Relaxed structures: Ge0.875Sn0.125/Si on Si0.375Ge0.625(110)

Each layer is strained to the substrate's lattice, and an alloy is one quasirandom cell.

Bulk Ge0.875Sn0.125, strained in its (110) plane (28 Ge and 4 Sn atoms), relaxed in r2SCAN+rVV10:
32
Lattice="7.8743 0 0 0 11.136 0 0 0 8.3177" pbc="T T T"
Ge -0.001 0.023 1.061
Ge 3.945 0.041 1.071
Ge 1.986 4.119 1.071
Ge 5.886 4.113 1.059
Ge 3.949 5.544 1.056
Ge 7.86 5.463 1.145
Ge 1.987 9.745 1.059
Ge 5.898 9.811 1.146
Ge 1.986 2.72 3.025
Ge 1.97 8.297 3.025
Ge 3.947 1.386 3.091
Ge 7.863 1.401 3.092
Ge 5.884 2.801 3.11
Ge 3.965 6.937 3.091
Ge 7.842 6.942 3.075
Ge 5.9 8.397 3.101
Ge 7.796 5.57 5.073
Ge 5.892 9.846 5.074
Ge 3.987 0.143 5.172
Ge 7.821 0.124 5.182
Sn 1.98 4.095 5.177
Ge 5.878 4.146 5.179
Ge 3.995 5.65 5.192
Sn 1.98 9.709 5.195
Ge 3.966 1.376 7.309
Ge 7.84 1.37 7.31
Ge 5.905 2.83 7.289
Sn 0.046 6.837 7.3
Ge 3.918 6.872 7.316
Sn 5.844 8.511 7.271
Ge 1.963 2.731 7.379
Ge 2.06 8.356 7.388

Bulk Si, strained in its (110) plane (Si), relaxed in r2SCAN+rVV10:
{"group": "Imma", "cell": {"a": 3.798, "b": 3.937, "c": 5.568}, "sites": [["Si", "4e", 0, 0.25, 0.123]]}

A superlattice of the two layers (56 Ge, 64 Si and 8 Sn atoms), relaxed in r2SCAN:
128
Lattice="7.8743 0 0 0 11.136 0 0 0 31.8258" pbc="T T T"
Ge 7.859 0.008 1.033
Ge 1.965 4.178 0.983
Ge 5.905 4.152 1.009
Ge 3.951 5.594 1.034
Ge 7.856 5.596 0.996
Ge 1.962 9.709 1.008
Ge 5.906 9.702 0.977
Ge 3.946 11.129 1.009
Ge 1.976 2.729 2.927
Ge 3.959 1.384 3.015
Ge 7.833 6.949 3.028
Ge 1.967 8.299 3.002
Ge 5.898 8.42 3.043
Ge 7.847 1.396 3.056
Ge 5.89 2.834 3.066
Ge 3.97 6.944 3.087
Ge 7.801 5.558 5.016
Ge 5.886 9.872 5.018
Ge 3.982 0.177 5.127
Sn 1.984 4.073 5.116
Ge 7.821 0.143 5.156
Ge 5.875 4.143 5.155
Ge 3.991 5.648 5.174
Sn 1.982 9.729 5.16
Sn 0.045 6.838 7.244
Sn 5.844 8.521 7.215
Ge 3.965 1.385 7.281
Ge 7.84 1.378 7.289
Ge 1.962 2.742 7.345
Ge 5.905 2.837 7.268
Ge 3.915 6.88 7.289
Ge 2.056 8.368 7.353
Ge 3.949 5.555 9.35
Ge 3.945 0.044 9.359
Ge 7.872 0.029 9.356
Ge 1.983 4.13 9.36
Ge 5.886 4.122 9.355
Ge 7.859 5.48 9.426
Ge 1.984 9.749 9.351
Ge 5.898 9.809 9.425
Ge 1.986 2.735 11.324
Ge 1.971 8.308 11.326
Ge 3.946 1.388 11.386
Ge 7.865 1.405 11.389
Ge 5.884 2.807 11.406
Ge 3.963 6.942 11.388
Ge 7.844 6.948 11.368
Ge 5.9 8.403 11.394
Ge 7.797 5.585 13.377
Ge 5.892 9.841 13.379
Ge 7.821 0.129 13.48
Ge 3.988 0.15 13.475
Sn 1.981 4.098 13.494
Ge 5.879 4.15 13.478
Ge 3.997 5.661 13.49
Sn 1.981 9.709 13.506
Ge 3.976 1.37 15.623
Ge 7.836 1.363 15.614
Ge 5.908 2.858 15.602
Sn 0.04 6.834 15.622
Ge 3.921 6.86 15.626
Sn 5.839 8.537 15.606
Ge 1.965 2.738 15.708
Ge 2.061 8.368 15.714
Si 0.012 0 17.614
Si 3.935 0.027 17.643
Si 5.892 4.157 17.633
Si 3.935 5.507 17.611
Si 1.99 9.785 17.634
Si 1.987 4.134 17.666
Si 0.006 5.425 17.729
Si 5.899 9.872 17.751
Si 0.018 1.41 19.512
Si 3.926 1.408 19.546
Si 5.9 2.741 19.518
Si 0.007 6.964 19.518
Si 3.935 6.967 19.485
Si 1.972 8.337 19.505
Si 5.908 8.323 19.524
Si 1.98 2.761 19.566
Si 1.969 4.201 21.43
Si 5.91 4.186 21.4
Si 0 5.564 21.426
Si 3.942 5.559 21.399
Si 1.968 9.738 21.414
Si 5.911 9.732 21.425
Si 0.001 11.109 21.401
Si 3.94 11.096 21.415
Si 0.001 1.395 23.3
Si 3.939 1.393 23.305
Si 1.971 2.767 23.311
Si 5.907 2.767 23.301
Si 3.941 6.966 23.308
Si 7.873 6.965 23.326
Si 1.969 8.33 23.314
Si 5.908 8.333 23.327
Si 1.97 4.177 25.21
Si 5.906 4.177 25.207
Si 0 5.545 25.214
Si 3.938 5.548 25.207
Si 1.97 9.749 25.208
Si 5.906 9.752 25.215
Si 0.001 11.12 25.207
Si 3.938 11.12 25.21
Si 0 1.398 27.109
Si 3.937 1.397 27.109
Si 1.969 2.763 27.103
Si 5.905 2.765 27.109
Si 3.938 6.964 27.11
Si 7.873 6.964 27.108
Si 1.968 8.333 27.105
Si 5.906 8.336 27.108
Si 1.968 4.183 28.991
Si 5.904 4.181 29.009
Si 0 5.541 28.998
Si 3.935 5.544 29.01
Si 1.968 9.755 28.997
Si 5.905 9.757 28.999
Si 0.001 11.117 29.01
Si 3.934 11.116 29.006
Si 0.003 1.41 30.898
Si 3.93 1.41 30.89
Si 5.903 2.743 30.89
Si 1.967 2.763 30.872
Si 0.001 6.98 30.866
Si 3.933 6.98 30.891
Si 1.966 8.325 30.873
Si 5.905 8.31 30.861
